Relaxed crystal structures

LaPtP (P63/mmc), relaxed in r2SCAN:
{"group": "P6_3/mmc", "cell": {"a": 4.222, "c": 8.252}, "sites": [["La", "2a", 0, 0, 0], ["Pt", "2c", "1/3", "2/3", 0.25], ["P", "2d", "1/3", "2/3", 0.75]]}

BaPtP (P63/mmc), relaxed in r2SCAN:
{"group": "P6_3/mmc", "cell": {"a": 4.163, "c": 9.68}, "sites": [["Ba", "2a", 0, 0, 0], ["Pt", "2c", "1/3", "2/3", 0.25], ["P", "2d", "1/3", "2/3", 0.75]]}

SrNiP (P63/mmc), relaxed in r2SCAN:
{"group": "P6_3/mmc", "cell": {"a": 3.899, "c": 9.036}, "sites": [["Sr", "2a", 0, 0, 0], ["Ni", "2c", "1/3", "2/3", 0.25], ["P", "2d", "1/3", "2/3", 0.75]]}

SrCoP (P63/mmc), relaxed in r2SCAN:
{"group": "P6_3/mmc", "cell": {"a": 4.006, "c": 8.937}, "sites": [["Sr", "2a", 0, 0, 0], ["Co", "2c", "1/3", "2/3", 0.25], ["P", "2d", "1/3", "2/3", 0.75]]}

SrCoP (P63/mmc), no spin, relaxed in r2SCAN:
{"group": "P6_3/mmc", "cell": {"a": 3.833, "c": 9.217}, "sites": [["Sr", "2a", 0, 0, 0], ["Co", "2c", "1/3", "2/3", 0.25], ["P", "2d", "1/3", "2/3", 0.75]]}

KPtP (P63/mmc), relaxed in r2SCAN:
{"group": "P6_3/mmc", "cell": {"a": 3.962, "c": 10.527}, "sites": [["K", "2a", 0, 0, 0], ["Pt", "2c", "1/3", "2/3", 0.25], ["P", "2d", "1/3", "2/3", 0.75]]}
